Relaxed crystal structures

CsPdH3 (P63/mmc), relaxed in r2SCAN:
{"group": "P6_3/mmc", "cell": {"a": 6.31, "c": 5.261}, "sites": [["Cs", "2c", "1/3", "2/3", 0.25], ["Pd", "2a", 0, 0, 0], ["H", "6h", 0.8871, 0.7742, 0.25]]}

CsPbH (P4/nmm), relaxed in r2SCAN:
{"group": "P4/nmm", "origin": 2, "cell": {"a": 4.625, "c": 11.861}, "sites": [["Cs", "2c", 0.25, 0.25, 0.7164], ["Pb", "2c", 0.25, 0.25, 0.0177], ["H", "2c", 0.25, 0.25, 0.1799]]}

CsPbH (R-3m), relaxed in r2SCAN:
{"group": "R-3m", "cell": {"a": 5.865, "c": 21.5}, "sites": [["Cs", "6c", 0, 0, 0.1002], ["Pb", "6c", 0, 0, 0.3358], ["H", "6c", 0, 0, 0.2461]]}

Cs4PdPb2H8 (P-3m1), relaxed in r2SCAN:
{"group": "P-3m1", "cell": {"a": 6.077, "c": 12.385}, "sites": [["Cs", "2c", 0, 0, 0.1717], ["Cs", "2d", "2/3", "1/3", 0.3867], ["Pb", "2d", "2/3", "1/3", -0.0052], ["Pd", "1b", 0, 0, 0.5], ["H", "2d", "2/3", "1/3", 0.1493], ["H", "6i", 0.874, 0.126, 0.5763]]}

CsTlH (R-3m), relaxed in r2SCAN:
{"group": "R-3m", "cell": {"a": 5.456, "c": 23.116}, "sites": [["Cs", "6c", 0, 0, 0.1007], ["Tl", "6c", 0, 0, 0.3269], ["H", "6c", 0, 0, 0.2394]]}

Cs2TlH2 (R-3m), relaxed in r2SCAN:
{"group": "R-3m", "cell": {"a": 5.429, "c": 42.138}, "sites": [["Cs", "6c", 0, 0, 0.0552], ["Cs", "6c", 0, 0, 0.2048], ["Tl", "6c", 0, 0, 0.3296], ["H", "6c", 0, 0, 0.2814], ["H", "6c", 0, 0, 0.131]]}

CsTlH (R-3m), relaxed in HSE06:
{"group": "R-3m", "cell": {"a": 5.46, "c": 23.242}, "sites": [["Cs", "6c", 0, 0, 0.1006], ["Tl", "6c", 0, 0, 0.3262], ["H", "6c", 0, 0, 0.2391]]}

CsH (Fm-3m), relaxed in HSE06:
{"group": "Fm-3m", "cell": {"a": 6.392}, "sites": [["Cs", "4a", 0, 0, 0], ["H", "4b", 0.5, 0.5, 0.5]]}

Cs2TlH2 (P4/nmm), relaxed in r2SCAN:
{"group": "P4/nmm", "origin": 2, "cell": {"a": 4.556, "c": 15.485}, "sites": [["Cs", "2c", 0.25, 0.25, 0.8071], ["Cs", "2c", 0.25, 0.25, 0.3971], ["Tl", "2c", 0.25, 0.25, 0.0374], ["H", "2c", 0.25, 0.25, 0.1854], ["H", "2c", 0.25, 0.25, 0.6007]]}

Cs2TlH2 (R-3m), relaxed in r2SCAN:
{"group": "R-3m", "cell": {"a": 5.426, "c": 84.404}, "sites": [["Cs", "6c", 0, 0, 0.1102], ["Cs", "6c", 0, 0, 0.1853], ["Cs", "6c", 0, 0, 0.2599], ["Cs", "6c", 0, 0, 0.3152], ["Tl", "6c", 0, 0, 0.0478], ["Tl", "6c", 0, 0, 0.3774], ["H", "6c", 0, 0, 0.0718], ["H", "6c", 0, 0, 0.1475], ["H", "6c", 0, 0, 0.2222], ["H", "6c", 0, 0, 0.3534]]}
